Relaxed point defects in CaSn3O7 (Cc)

Each is one defect in a periodic cell, named by the atoms that it adds and removes. Nearby atoms may have rearranged, and its site needn't be the most stable one. Unless it was free, the lattice is the bulk crystal's, which may come from another functional.

One interstitial Sn atom (Ca8O56Sn25, charge +2), loosely relaxed in r2SCAN:
89
Lattice="4.7377 2.6098 9.0244 6.6262 0 -9.1463 3.3131 10.4392 -4.5731" pbc="T T T"
O 8.28 7.574 -10.208
O 9.562 10.442 -9.686
Sn 8.222 9.18 -8.937
Sn 8.197 3.994 -8.835
O 9.979 8.611 -7.86
O 11.79 10.678 -7.875
O 6.594 2.968 -7.842
O 7 7.844 -7.765
Ca 9.721 6.459 -7.537
O 7.687 10.471 -7.456
O 7.915 5.133 -7.227
Sn 6.57 1.322 -6.599
Sn 11.524 9.152 -6.523
Sn 6.679 6.41 -6.362
O 8.363 1.869 -5.572
O 4.992 2.332 -5.581
O 10.141 5.05 -5.647
O 5.033 7.541 -5.582
O 10.116 10.239 -5.641
O 8.376 7.118 -5.478
O 11.478 7.405 -5.369
Ca 8.123 9.302 -5.348
Ca 8.193 4.009 -5.148
O 6.19 5.116 -4.998
O 6.229 10.447 -5.033
Sn 4.885 9.177 -4.291
Sn 9.895 11.746 -4.268
Sn 13.076 11.749 -4.342
Sn 4.878 3.849 -4.219
Sn 9.902 6.484 -4.234
O 8.488 10.675 -3.375
O 8.489 5.422 -3.306
O 11.514 5.663 -3.252
O 3.349 8.138 -3.297
O 6.675 8.507 -3.334
O 11.518 10.879 -3.319
O 3.292 2.91 -3.232
O 6.667 3.278 -3.237
O 9.807 8.222 -3.186
O 9.808 3.039 -3.053
Ca 6.428 1.089 -2.997
Ca 6.474 6.339 -2.932
O 4.531 5.24 -2.79
O 4.584 10.471 -2.786
Sn 11.461 9.095 -2.202
Sn 8.205 9.106 -2.104
Sn 3.249 6.56 -1.991
Sn 3.254 1.389 -1.852
Sn 8.203 3.912 -1.946
Sn 11.357 4.029 -1.887
O 9.892 9.791 -1.173
O 5.057 7.187 -1.051
O 11.541 12.833 -1.058
O 5.059 1.944 -1.038
O 9.79 4.86 -0.973
O 6.848 5.024 -1.001
O 6.964 10.248 -1.012
O 1.66 2.357 -0.851
O 8.138 2.215 -0.789
O 8.148 7.467 -0.831
O 11.321 7.481 -0.785
Ca 4.82 4.139 -0.717
Ca 4.883 9.372 -0.68
O 2.891 5.298 -0.464
Sn 9.775 6.586 0.183
Sn 6.572 6.614 0.277
Sn 6.574 11.74 0.378
Sn 9.786 10.496 0.655
O 3.395 3.327 1.152
O 5.174 5.577 1.222
O 8.219 5.817 1.284
O 6.464 3.073 1.435
O 9.721 3.094 1.355
O 9.659 8.479 1.449
O 6.471 8.237 1.531
O 7.978 10.706 1.496
Ca 3.188 1.178 1.669
Sn 8.189 4.043 2.285
Sn 4.811 4.037 2.422
Sn 8.016 9.056 2.732
O 6.541 4.572 3.613
O 4.611 2.412 3.669
O 6.479 9.957 3.692
O 7.981 7.318 3.793
O 7.985 12.664 3.779
Sn 6.488 2.583 4.459
Sn 6.421 6.506 4.857
O 6.393 8.198 6.059
O 6.286 3.293 6.266

One interstitial Sn atom (Ca8O56Sn25, charge +3, atomic moments summing to 0.8 μB), loosely relaxed in r2SCAN:
89
Lattice="4.7377 2.6098 9.0244 6.6262 0 -9.1463 3.3131 10.4392 -4.5731" pbc="T T T"
O 8.279 7.565 -10.184
O 9.556 10.444 -9.684
Sn 8.228 9.18 -8.929
Sn 8.188 4.001 -8.842
O 9.97 8.608 -7.856
O 11.8 10.676 -7.876
O 6.601 2.97 -7.846
O 6.915 7.913 -7.753
Ca 9.74 6.451 -7.542
O 7.679 10.488 -7.472
O 7.905 5.168 -7.251
Sn 6.57 1.32 -6.6
Sn 11.522 9.152 -6.523
Sn 6.684 6.427 -6.346
O 8.374 1.876 -5.577
O 4.98 2.316 -5.586
O 10.147 5.031 -5.649
O 5.022 7.533 -5.582
O 10.119 10.24 -5.643
O 8.389 7.128 -5.493
O 11.477 7.404 -5.358
Ca 8.123 9.311 -5.358
Ca 8.183 4.017 -5.165
O 6.178 5.112 -5.008
O 6.229 10.45 -5.017
Sn 4.881 9.174 -4.286
Sn 9.897 11.742 -4.267
Sn 13.077 11.747 -4.341
Sn 4.873 3.836 -4.219
Sn 9.907 6.476 -4.234
O 8.48 10.668 -3.394
O 8.487 5.423 -3.316
O 11.529 5.62 -3.271
O 3.347 8.128 -3.297
O 6.671 8.497 -3.342
O 11.526 10.876 -3.327
O 3.277 2.876 -3.244
O 6.667 3.275 -3.247
O 9.816 8.216 -3.162
O 9.81 3.039 -3.058
Ca 6.433 1.087 -2.993
Ca 6.464 6.329 -2.933
O 4.524 5.222 -2.787
O 4.581 10.465 -2.778
Sn 11.465 9.113 -2.201
Sn 8.2 9.107 -2.122
Sn 8.201 3.912 -1.953
Sn 3.256 6.556 -1.985
Sn 11.352 4.006 -1.885
Sn 3.262 1.388 -1.832
O 9.891 9.919 -1.225
O 11.494 12.761 -1.059
O 5.065 1.948 -1.035
O 9.79 4.855 -0.977
O 6.86 5.036 -1.003
O 5.058 7.188 -1.044
O 6.981 10.249 -1
O 1.649 2.359 -0.875
O 8.138 2.221 -0.783
O 8.161 7.494 -0.822
O 11.304 7.518 -0.775
Ca 4.836 4.145 -0.721
Ca 4.885 9.375 -0.681
O 2.898 5.286 -0.465
Sn 9.774 6.573 0.176
Sn 6.58 6.623 0.277
Sn 6.566 11.75 0.37
Sn 9.754 10.421 0.642
O 3.382 3.315 1.158
O 5.188 5.574 1.223
O 8.222 5.822 1.281
O 6.467 3.07 1.445
O 9.713 3.077 1.377
O 9.643 8.479 1.442
O 6.484 8.25 1.539
O 8.019 10.781 1.501
Ca 3.182 1.166 1.663
Sn 8.188 4.043 2.265
Sn 4.807 4.029 2.405
Sn 8.018 9.054 2.757
O 6.553 4.583 3.61
O 4.677 2.388 3.696
O 6.484 9.968 3.677
O 7.98 7.311 3.797
O 7.979 12.664 3.795
Sn 6.509 2.678 4.471
Sn 6.426 6.52 4.866
O 6.392 8.201 6.067
O 6.289 3.157 6.326

O in place of one Ca atom (Ca7O57Sn24, charge +2), loosely relaxed in r2SCAN:
88
Lattice="4.7377 2.6098 9.0244 6.6262 0 -9.1463 3.3131 10.4392 -4.5731" pbc="T T T"
O 8.316 7.484 -10.079
O 9.589 10.477 -9.717
Sn 8.206 3.881 -8.863
Sn 8.253 9.171 -8.91
O 11.852 10.728 -8.001
O 6.601 2.919 -7.85
O 10.039 8.59 -7.899
O 6.718 8.134 -7.778
Ca 9.823 6.382 -7.625
O 7.883 5.256 -7.422
O 7.889 10.474 -7.415
Sn 6.313 1.253 -6.753
Sn 11.582 9.133 -6.572
Sn 6.583 6.489 -6.53
O 4.918 2.264 -5.568
O 10.092 4.998 -5.647
O 10.203 10.21 -5.645
O 8.316 7.124 -5.53
O 8.167 4.279 -5.388
O 5.031 7.398 -5.376
O 11.435 7.386 -5.409
O 8.134 3.059 -5.329
Ca 8.183 9.298 -5.322
O 6.306 5.083 -5.069
O 6.208 10.308 -5.137
Sn 13.056 11.685 -4.366
Sn 4.885 3.87 -4.272
Sn 9.859 6.485 -4.26
Sn 4.867 9.16 -4.232
Sn 9.913 11.696 -4.243
O 8.479 5.352 -3.357
O 11.509 5.623 -3.313
O 8.565 10.56 -3.347
O 11.543 10.818 -3.304
O 3.315 2.921 -3.217
O 3.324 8.226 -3.161
O 6.524 3.276 -3.099
O 12.947 8.23 -3.092
O 6.577 8.612 -3.11
Ca 6.508 1.102 -2.96
O 9.836 2.958 -3.005
Ca 6.491 6.383 -2.99
O 9.771 8.165 -3.047
O 4.561 5.284 -2.856
O 4.597 10.683 -2.75
Sn 11.411 9.106 -2.051
Sn 3.22 1.25 -2.026
Sn 8.215 3.881 -1.973
Sn 3.227 6.492 -1.997
Sn 8.236 9.17 -1.911
O 6.865 5.033 -1.067
O 6.854 10.396 -1.051
O 9.845 4.825 -1.048
O 9.899 10.006 -0.989
O 4.937 1.814 -0.885
O 1.678 2.236 -0.928
O 4.986 7.094 -0.945
O 8.118 2.16 -0.833
Ca 4.87 4.04 -0.767
O 11.307 7.427 -0.761
O 8.115 7.463 -0.77
Ca 4.89 9.313 -0.769
O 11.332 12.648 -0.809
O 2.911 5.122 -0.534
Sn 9.735 6.537 0.224
Sn 6.555 6.497 0.334
Sn 9.876 11.72 0.26
Sn 6.824 11.683 0.523
O 5.172 5.378 1.236
O 8.196 5.642 1.27
Ca 3.296 1.099 1.387
O 9.48 2.969 1.428
O 3.313 3.277 1.354
O 8.396 10.786 1.366
O 6.43 2.972 1.487
O 6.506 8.25 1.476
O 9.684 8.188 1.555
Sn 8.002 3.931 2.514
Sn 4.871 3.879 2.613
Sn 8.161 9.059 2.589
O 6.593 10.014 3.517
O 6.493 4.781 3.574
O 7.986 7.369 3.787
O 4.885 2.213 3.861
O 7.979 12.665 3.852
Sn 6.432 6.502 4.817
O 6.316 2.99 6.084
Sn 4.794 3.937 7.115

O in place of one Ca atom (Ca7O57Sn24, charge -2), loosely relaxed in r2SCAN:
88
Lattice="4.7377 2.6098 9.0244 6.6262 0 -9.1463 3.3131 10.4392 -4.5731" pbc="T T T"
O 8.315 7.524 -10.099
O 9.546 10.517 -9.62
Sn 8.234 3.935 -8.851
Sn 8.221 9.19 -8.869
O 6.639 2.928 -7.954
O 11.868 10.663 -7.87
O 6.651 8.186 -7.761
O 10.011 8.592 -7.846
O 7.881 5.499 -7.696
Ca 9.867 6.384 -7.608
O 7.88 10.503 -7.368
Sn 6.619 6.448 -6.575
Sn 11.6 9.158 -6.513
Sn 6.651 1.584 -6.408
O 10.114 5.024 -5.735
O 8.528 1.779 -5.579
O 8.295 7.142 -5.556
O 10.188 10.227 -5.602
O 4.869 2.275 -5.472
O 7.231 3.668 -5.368
O 5.073 7.372 -5.381
O 11.44 7.421 -5.394
O 6.324 4.907 -5.175
Ca 8.165 9.316 -5.245
O 6.207 10.368 -5.087
Sn 9.817 6.391 -4.321
Sn 13.091 11.826 -4.289
Sn 4.865 3.867 -4.218
Sn 4.874 9.175 -4.232
Sn 9.907 11.73 -4.23
O 11.501 5.601 -3.345
O 8.534 10.642 -3.301
O 11.558 10.875 -3.29
O 3.283 2.961 -3.17
O 8.446 5.508 -3.25
O 3.331 8.189 -3.2
O 6.671 8.59 -3.23
O 9.787 8.208 -3.14
O 9.815 2.993 -3.017
Ca 6.483 6.409 -2.991
Ca 6.53 1.119 -2.933
O 6.347 3.309 -2.857
O 4.563 5.352 -2.889
O 4.499 10.569 -2.809
Sn 11.423 9.105 -2.074
Sn 3.214 1.283 -1.973
Sn 8.2 3.935 -2.042
Sn 3.235 6.527 -1.997
Sn 8.284 9.138 -1.949
O 1.666 2.28 -0.954
O 9.841 4.775 -1.026
O 6.885 5.088 -1.049
O 5.017 7.184 -0.972
O 9.929 10.002 -1
O 6.928 10.2 -0.989
O 4.963 1.813 -0.89
O 11.295 7.375 -0.89
O 8.134 2.232 -0.786
Ca 4.926 4.037 -0.804
O 8.163 7.458 -0.774
O 11.302 12.65 -0.787
Ca 4.841 9.413 -0.735
O 2.968 5.127 -0.594
Sn 9.776 6.508 0.185
Sn 6.594 6.536 0.331
Sn 9.797 11.732 0.259
Sn 6.63 11.771 0.348
O 3.409 3.29 1.217
O 5.218 5.402 1.191
O 8.241 5.668 1.275
O 8.277 10.863 1.327
O 6.481 3.007 1.483
O 9.682 3.066 1.547
O 6.523 8.229 1.526
O 9.67 8.218 1.53
Ca 3.188 1.127 1.636
Sn 8.103 3.925 2.495
Sn 4.881 3.918 2.595
Sn 8.152 9.131 2.571
O 6.549 4.795 3.541
O 6.608 10.032 3.598
O 4.881 2.205 3.788
O 7.987 7.4 3.801
O 8.001 12.622 3.771
Sn 6.416 6.507 4.794
O 6.331 8.239 6.046
O 6.321 3.016 6.087
Sn 4.782 3.932 7.125

O in place of one Ca atom (Ca7O57Sn24, charge +1, atomic moments summing to 0.9 μB), loosely relaxed in r2SCAN:
88
Lattice="4.7377 2.6098 9.0244 6.6262 0 -9.1463 3.3131 10.4392 -4.5731" pbc="T T T"
O 8.309 7.494 -10.085
O 9.588 10.479 -9.717
Sn 8.203 3.928 -8.859
Sn 8.244 9.175 -8.9
O 11.859 10.724 -7.993
O 10.036 8.599 -7.894
O 6.606 2.957 -7.832
O 6.708 8.157 -7.754
Ca 9.836 6.388 -7.615
O 7.9 5.373 -7.544
O 7.896 10.498 -7.414
Sn 6.328 1.283 -6.741
Sn 11.581 9.134 -6.565
Sn 6.614 6.443 -6.535
O 4.917 2.264 -5.551
O 10.09 4.969 -5.637
O 10.2 10.221 -5.649
O 8.316 7.129 -5.519
O 8.165 2.705 -5.372
O 8.182 3.951 -5.394
O 5.044 7.379 -5.373
O 11.413 7.37 -5.412
Ca 8.181 9.3 -5.318
O 6.34 5.012 -5.1
O 6.202 10.303 -5.144
Sn 13.05 11.704 -4.365
Sn 4.893 3.884 -4.27
Sn 9.824 6.468 -4.235
Sn 4.869 9.151 -4.235
Sn 9.911 11.708 -4.247
O 11.505 5.617 -3.317
O 8.554 10.585 -3.34
O 11.539 10.829 -3.306
O 3.31 2.935 -3.211
O 8.481 5.451 -3.246
O 3.32 8.23 -3.164
O 9.769 8.208 -3.075
O 12.94 8.24 -3.106
O 6.579 8.618 -3.112
Ca 6.518 1.122 -2.97
O 9.839 2.974 -2.998
O 6.468 3.294 -3.024
Ca 6.496 6.386 -3.012
O 4.555 5.317 -2.882
O 4.587 10.677 -2.761
Sn 11.406 9.105 -2.053
Sn 3.216 1.261 -2.02
Sn 8.212 3.923 -1.984
Sn 3.223 6.502 -2
Sn 8.234 9.184 -1.913
O 6.846 10.413 -1.059
O 9.859 4.776 -0.982
O 6.857 5.049 -1.043
O 9.899 10.014 -0.984
O 4.917 1.808 -0.862
O 1.682 2.246 -0.906
O 4.981 7.11 -0.942
O 8.116 2.18 -0.835
Ca 4.883 4.037 -0.803
O 11.281 7.387 -0.832
O 8.115 7.489 -0.757
Ca 4.887 9.322 -0.769
O 11.328 12.656 -0.802
O 2.934 5.112 -0.573
Sn 9.735 6.529 0.216
Sn 6.558 6.507 0.334
Sn 9.876 11.724 0.275
Sn 6.812 11.709 0.512
O 5.18 5.384 1.237
O 3.333 3.293 1.336
O 8.198 5.652 1.28
Ca 3.277 1.118 1.368
O 9.499 2.975 1.443
O 8.38 10.796 1.364
O 6.445 2.977 1.488
O 9.681 8.192 1.547
O 6.501 8.253 1.482
Sn 8.016 3.938 2.515
Sn 4.88 3.875 2.598
Sn 8.165 9.065 2.589
O 6.592 10.013 3.527
O 6.497 4.782 3.572
O 7.978 7.371 3.781
O 7.985 12.646 3.842
O 4.894 2.219 3.862
Sn 6.425 6.506 4.814
O 6.313 3.004 6.09
Sn 4.794 3.944 7.135

O in place of one Ca atom (Ca7O57Sn24, charge -1, atomic moments summing to 0.9 μB), loosely relaxed in r2SCAN:
88
Lattice="4.7377 2.6098 9.0244 6.6262 0 -9.1463 3.3131 10.4392 -4.5731" pbc="T T T"
O 8.307 7.507 -10.096
O 9.544 10.431 -9.643
Sn 8.205 9.165 -8.865
Sn 8.232 3.942 -8.84
O 11.857 10.648 -7.879
O 6.657 2.981 -7.805
O 6.619 8.236 -7.79
O 10.005 8.573 -7.833
O 7.857 5.522 -7.702
Ca 9.859 6.371 -7.589
O 7.885 10.502 -7.377
Sn 6.619 6.557 -6.623
Sn 6.608 1.383 -6.5
Sn 11.583 9.148 -6.512
O 10.095 5.005 -5.712
O 8.398 1.846 -5.56
O 8.288 7.151 -5.562
O 10.192 10.238 -5.603
O 4.961 2.283 -5.486
O 7.24 4.011 -5.504
O 5.069 7.376 -5.416
O 11.432 7.412 -5.393
O 6.335 4.996 -5.165
Ca 8.187 9.323 -5.228
O 6.223 10.367 -5.079
Sn 9.816 6.394 -4.307
Sn 4.9 9.135 -4.258
Sn 13.087 11.777 -4.313
Sn 4.832 3.843 -4.196
Sn 9.918 11.74 -4.226
O 8.446 5.485 -3.254
O 11.502 5.605 -3.332
O 8.528 10.666 -3.297
O 11.558 10.867 -3.287
O 3.271 2.949 -3.168
O 3.339 8.162 -3.22
O 6.687 8.574 -3.234
O 9.779 8.214 -3.137
Ca 6.528 1.122 -2.959
O 9.817 2.995 -3.021
O 6.462 3.319 -3.028
O 4.585 5.335 -2.882
Ca 6.508 6.414 -2.893
O 4.542 10.493 -2.804
Sn 11.418 9.101 -2.069
Sn 3.221 1.276 -1.965
Sn 8.228 3.927 -2.013
Sn 3.231 6.517 -2.001
Sn 8.274 9.148 -1.947
O 9.873 4.772 -0.99
O 6.889 5.035 -1.015
O 5.036 7.132 -0.975
O 9.918 10 -0.996
O 6.897 10.221 -1.008
O 4.999 1.84 -0.931
O 1.66 2.267 -0.918
O 11.289 7.354 -0.88
O 8.144 2.224 -0.794
O 8.159 7.447 -0.77
O 11.298 12.661 -0.794
Ca 4.904 4.045 -0.741
Ca 4.859 9.337 -0.693
O 2.959 5.127 -0.593
Sn 9.784 6.507 0.215
Sn 9.76 11.758 0.233
Sn 6.576 11.784 0.324
Sn 6.608 6.518 0.354
O 3.415 3.307 1.219
O 5.219 5.411 1.219
O 8.254 5.662 1.297
O 8.249 10.871 1.304
O 6.489 3.019 1.489
O 9.678 3.042 1.528
O 6.513 8.226 1.514
Ca 3.18 1.146 1.638
O 9.686 8.218 1.555
Sn 8.112 3.929 2.514
Sn 8.136 9.137 2.54
Sn 4.887 3.929 2.612
O 6.562 4.799 3.556
O 6.603 10.012 3.589
O 4.843 2.21 3.774
O 7.999 7.395 3.802
O 8.011 12.618 3.789
Sn 6.404 6.512 4.796
O 6.329 8.231 6.047
O 6.326 3.02 6.085
Sn 4.79 3.926 7.116

O in place of one Sn atom (Ca8O57Sn23, charge +2), loosely relaxed in r2SCAN:
88
Lattice="4.7377 2.6098 9.0244 6.6262 0 -9.1463 3.3131 10.4392 -4.5731" pbc="T T T"
O 8.296 7.449 -10.059
O 9.504 10.376 -9.766
Sn 8.199 9.14 -8.876
Sn 8.197 3.927 -8.843
O 11.817 10.645 -7.909
O 6.649 2.966 -7.77
O 6.628 8.179 -7.822
O 9.99 8.605 -7.839
Ca 9.845 6.387 -7.583
O 7.889 5.29 -7.39
O 7.876 10.478 -7.396
Sn 6.544 6.528 -6.595
Sn 6.653 1.378 -6.498
Sn 11.629 9.136 -6.52
O 4.963 2.231 -5.592
O 10.136 5.023 -5.614
O 8.313 7.145 -5.582
O 8.389 1.919 -5.55
O 4.978 7.506 -5.537
O 10.228 10.149 -5.522
O 11.444 7.407 -5.415
Ca 8.132 4.114 -5.297
Ca 8.15 9.33 -5.246
O 6.179 5.197 -5.103
O 6.126 10.32 -5.12
O 14.355 12.777 -5.042
Sn 4.874 3.893 -4.295
Sn 9.856 6.563 -4.289
O 13.312 12.537 -4.268
Sn 4.938 9.028 -4.189
Sn 10.023 11.708 -4.164
O 6.67 3.298 -3.388
O 8.497 5.428 -3.353
O 3.303 2.871 -3.284
O 11.508 5.746 -3.33
O 8.546 10.658 -3.307
O 6.744 8.532 -3.248
O 11.506 10.753 -3.198
O 9.776 8.211 -3.066
O 9.834 3.003 -3.032
Ca 6.445 6.344 -2.982
O 3.755 8.081 -2.912
O 4.544 10.552 -2.887
Ca 6.52 1.144 -2.833
O 4.559 5.154 -2.759
Sn 3.196 1.258 -2.003
Sn 8.212 3.932 -1.995
Sn 3.218 6.428 -1.996
Sn 11.406 9.086 -2.039
Sn 8.247 9.132 -1.927
O 6.842 5.023 -1.077
O 6.817 10.222 -1.066
O 1.64 2.281 -0.952
O 7.812 2.264 -0.981
O 9.869 4.805 -1.018
O 9.866 9.998 -0.969
O 4.929 1.791 -0.912
O 4.985 7.01 -0.824
O 8.161 7.4 -0.784
O 11.298 7.399 -0.79
Ca 4.809 9.214 -0.759
O 11.303 12.664 -0.819
Ca 4.884 4.005 -0.653
O 2.929 5.133 -0.493
Sn 9.764 6.519 0.245
Sn 9.757 11.73 0.239
Sn 6.609 6.474 0.338
Sn 6.601 11.708 0.345
O 9.776 3.132 1.194
O 3.349 3.312 1.328
O 5.221 5.383 1.272
O 8.241 5.568 1.269
O 8.229 10.86 1.288
O 6.5 8.194 1.432
Ca 3.232 1.125 1.526
O 6.51 3.015 1.525
O 9.656 8.221 1.48
Sn 8.122 9.093 2.494
Sn 4.879 3.906 2.643
Sn 8.019 3.968 2.598
O 6.637 9.898 3.544
O 6.492 4.804 3.608
O 8.005 7.364 3.749
O 4.828 2.19 3.781
Sn 6.449 6.558 4.784
O 6.255 3.004 6.106
O 6.332 8.191 6.08
Sn 4.773 4.11 6.972

O in place of one Sn atom (Ca8O57Sn23, charge -2), loosely relaxed in r2SCAN:
88
Lattice="4.7377 2.6098 9.0244 6.6262 0 -9.1463 3.3131 10.4392 -4.5731" pbc="T T T"
O 8.248 7.553 -10.15
O 9.555 10.351 -9.68
O 8.199 5.004 -9.103
Sn 8.196 9.14 -8.861
O 11.848 10.647 -7.887
O 6.616 8.161 -7.809
O 10.002 8.56 -7.825
O 7.974 5.517 -7.74
O 6.599 3.022 -7.55
Ca 10 6.414 -7.373
O 7.906 10.464 -7.372
Sn 6.536 1.281 -6.564
Sn 6.496 6.547 -6.572
Sn 11.571 9.163 -6.507
Ca 8.216 3.999 -5.968
O 8.307 7.015 -5.648
O 10.164 10.26 -5.643
O 8.296 1.881 -5.475
O 10.183 5.01 -5.544
O 4.96 7.433 -5.461
O 4.96 2.198 -5.401
O 11.463 7.422 -5.355
O 6.319 5.082 -5.175
Ca 8.227 9.228 -5.233
O 6.264 10.207 -5.174
Sn 4.921 3.917 -4.268
Sn 4.89 9.121 -4.262
Sn 13.058 11.732 -4.331
Sn 9.9 6.46 -4.163
Sn 9.875 11.733 -4.233
O 8.488 5.438 -3.275
O 11.566 5.614 -3.282
O 9.683 8.326 -3.303
O 8.435 10.684 -3.344
O 11.515 10.822 -3.324
O 3.35 2.932 -3.207
O 6.609 3.326 -3.182
O 3.318 8.168 -3.212
O 6.648 8.472 -3.246
Ca 6.507 1.14 -3.021
O 9.841 2.986 -3.018
O 12.964 8.209 -2.998
Ca 6.481 6.294 -2.942
O 4.508 5.253 -2.769
O 4.574 10.487 -2.81
Sn 11.359 9.11 -2.053
Sn 3.205 1.23 -2.014
Sn 8.252 3.905 -1.974
Sn 3.214 6.565 -1.983
Sn 8.197 9.159 -1.969
O 10.862 7.425 -1.117
O 9.839 10.073 -1.058
O 6.831 10.293 -1.091
O 6.824 4.942 -1.013
O 5.002 7.103 -0.964
O 4.98 1.88 -0.933
O 1.733 2.093 -0.925
O 9.892 4.715 -0.946
O 8.135 2.189 -0.797
O 8.08 7.441 -0.805
O 11.304 12.641 -0.776
Ca 4.884 9.31 -0.688
Ca 4.74 4.04 -0.559
O 2.954 5.389 -0.277
Sn 9.754 11.722 0.239
Sn 6.649 6.49 0.318
Sn 9.896 6.46 0.269
Sn 6.588 11.762 0.32
Ca 3.085 1.289 1.316
O 5.303 5.451 1.303
O 8.286 5.642 1.293
O 8.212 10.81 1.279
O 6.553 2.999 1.52
O 9.642 2.978 1.518
O 3.567 3.38 1.48
O 6.481 8.224 1.499
O 9.654 8.245 1.492
Sn 8.133 3.919 2.542
Sn 8.096 9.114 2.514
Sn 5.007 3.918 2.703
O 6.617 4.798 3.617
O 6.579 9.988 3.601
O 7.999 7.42 3.805
O 7.986 12.575 3.802
O 4.862 2.21 3.851
Sn 6.478 6.515 4.875
O 6.32 2.942 6.047
Sn 4.853 3.911 7.179

O in place of one Sn atom (Ca8O57Sn23, charge -4), loosely relaxed in r2SCAN:
88
Lattice="4.7377 2.6098 9.0244 6.6262 0 -9.1463 3.3131 10.4392 -4.5731" pbc="T T T"
O 8.296 7.307 -9.723
O 9.54 10.362 -9.683
Sn 8.207 3.888 -8.817
Sn 8.206 9.158 -8.833
O 11.789 10.64 -7.964
O 6.607 2.985 -7.765
Ca 9.83 6.406 -7.75
O 6.604 8.223 -7.755
O 9.965 8.611 -7.726
O 7.881 5.285 -7.368
O 7.884 10.504 -7.375
Sn 6.452 1.276 -6.601
Sn 6.546 6.566 -6.574
Sn 11.612 9.162 -6.535
O 10.106 5.027 -5.675
O 8.287 1.891 -5.598
O 8.34 7.211 -5.613
O 4.92 7.545 -5.636
O 10.267 10.226 -5.503
O 4.981 2.327 -5.425
O 11.452 7.392 -5.399
Ca 8.095 4.078 -5.273
Ca 8.184 9.406 -5.188
O 6.1 10.266 -5.151
O 6.176 5.264 -5.084
Sn 4.457 9.244 -4.493
Sn 9.854 6.552 -4.305
Sn 4.864 3.965 -4.25
Sn 10.254 11.753 -4.15
O 8.404 5.537 -3.39
O 9.692 3.127 -3.254
O 6.636 3.362 -3.344
O 11.475 5.63 -3.338
O 7.035 8.639 -3.286
O 8.764 10.763 -3.252
O 3.271 2.916 -3.227
O 13.282 10.857 -3.105
Ca 6.332 6.572 -3.05
O 4.342 7.954 -2.988
O 9.908 8.214 -3.042
O 11.775 10.726 -3.025
O 4.488 10.576 -2.946
Ca 6.516 1.187 -2.848
O 4.508 5.238 -2.748
Sn 3.148 6.596 -2.068
Sn 3.177 1.267 -1.985
Sn 8.176 4.017 -2.015
Sn 11.469 9.017 -1.9
Sn 8.349 9.177 -1.925
O 7.759 2.329 -1.063
O 9.807 4.893 -1.086
O 6.78 5.136 -1.139
O 6.859 10.272 -1.108
O 4.839 1.818 -0.917
O 1.611 2.268 -0.939
Ca 4.847 9.272 -0.9
O 9.935 9.978 -0.909
O 8.164 7.465 -0.755
O 11.286 12.641 -0.762
Ca 4.844 4.024 -0.731
O 4.823 7.068 -0.682
O 11.285 7.355 -0.731
O 2.889 5.077 -0.58
Sn 6.532 6.51 0.315
Sn 9.716 6.487 0.266
Sn 6.532 11.75 0.291
Sn 9.749 11.766 0.262
O 5.189 5.332 1.236
O 8.188 10.862 1.2
O 3.327 3.239 1.337
O 8.146 5.709 1.307
Ca 3.245 1.005 1.443
O 6.467 8.207 1.394
O 6.525 3.013 1.528
O 9.536 3.27 1.487
O 9.657 8.216 1.496
Sn 8.091 9.094 2.464
Sn 4.883 3.898 2.61
Sn 8.091 3.985 2.581
O 6.626 9.815 3.525
O 7.803 12.758 3.529
O 6.514 4.795 3.58
O 4.819 2.221 3.774
O 7.977 7.36 3.773
Sn 6.429 6.51 4.815
O 6.308 3.068 5.997
O 6.301 8.105 6.14
Sn 4.724 3.955 7.036

O in place of one Sn atom (Ca8O57Sn23, charge -6), loosely relaxed in r2SCAN:
88
Lattice="4.7377 2.6098 9.0244 6.6262 0 -9.1463 3.3131 10.4392 -4.5731" pbc="T T T"
O 8.26 7.527 -10.127
O 9.644 10.333 -9.652
Sn 8.23 9.125 -8.887
O 7.047 2.304 -8.216
O 10.013 8.385 -7.884
O 11.819 10.67 -7.929
Ca 9.625 6.024 -7.782
O 6.628 8.16 -7.839
O 7.519 5.193 -7.463
O 7.934 10.393 -7.352
Sn 11.526 9.113 -6.593
Sn 6.602 1.308 -6.525
Sn 6.525 6.627 -6.494
O 6.047 3.349 -6.224
O 10.144 5.042 -5.672
O 8.402 7.158 -5.679
O 10.165 10.243 -5.67
O 8.415 1.967 -5.582
O 4.907 7.629 -5.59
O 11.512 7.462 -5.366
Ca 8.068 4.153 -5.324
Ca 8.165 9.329 -5.233
O 6.198 10.339 -5.221
O 4.705 1.872 -4.945
O 6.249 5.498 -4.881
Sn 4.984 3.92 -4.449
Sn 9.928 6.546 -4.301
Sn 4.904 9.156 -4.252
Sn 13.067 11.73 -4.319
Sn 9.872 11.771 -4.255
O 8.551 5.466 -3.369
O 11.549 5.656 -3.358
O 6.712 8.503 -3.423
O 8.355 10.797 -3.39
O 6.806 3.341 -3.338
O 3.306 8.114 -3.262
O 9.738 8.359 -3.27
O 11.498 10.846 -3.323
O 3.34 3.062 -3.187
O 9.865 2.988 -3.097
O 12.925 8.31 -3.149
Ca 6.482 1.185 -3.03
O 4.616 5.233 -2.898
Ca 6.548 6.375 -2.793
O 4.651 10.364 -2.69
Sn 3.248 1.272 -2.172
Sn 8.344 3.939 -1.985
Sn 3.273 6.47 -2.033
Sn 11.39 9.082 -2.015
Sn 8.178 9.227 -2.047
O 5.087 1.923 -1.089
O 1.835 2.221 -1.135
O 5.064 7.083 -1.071
O 9.83 10.092 -1.105
O 9.918 4.719 -1.029
O 6.906 4.904 -0.992
O 10.993 7.441 -0.973
O 7.89 7.512 -1.029
O 6.85 10.252 -1.036
O 8.161 2.192 -0.803
O 11.309 12.592 -0.787
Ca 4.761 4.122 -0.701
Ca 4.94 9.214 -0.656
O 2.891 5.198 -0.631
Sn 9.752 11.726 0.208
Sn 6.596 11.781 0.245
Sn 6.84 6.477 0.344
Sn 10.664 6.597 0.782
Ca 2.709 1.596 1.044
O 8.197 10.874 1.243
O 3.734 3.441 1.288
O 5.327 5.565 1.254
O 8.467 5.652 1.331
O 6.615 3.033 1.52
O 6.51 8.265 1.45
O 9.63 8.342 1.534
O 9.682 2.941 1.598
Sn 8.08 9.189 2.501
Sn 8.177 3.947 2.578
Sn 5.03 3.991 2.632
O 6.528 10.03 3.534
O 6.608 4.841 3.601
O 7.999 7.454 3.741
O 4.89 2.254 3.789
O 7.992 12.621 3.826
Sn 6.5 6.568 4.869
O 6.321 2.97 5.995
Sn 4.885 3.98 7.197
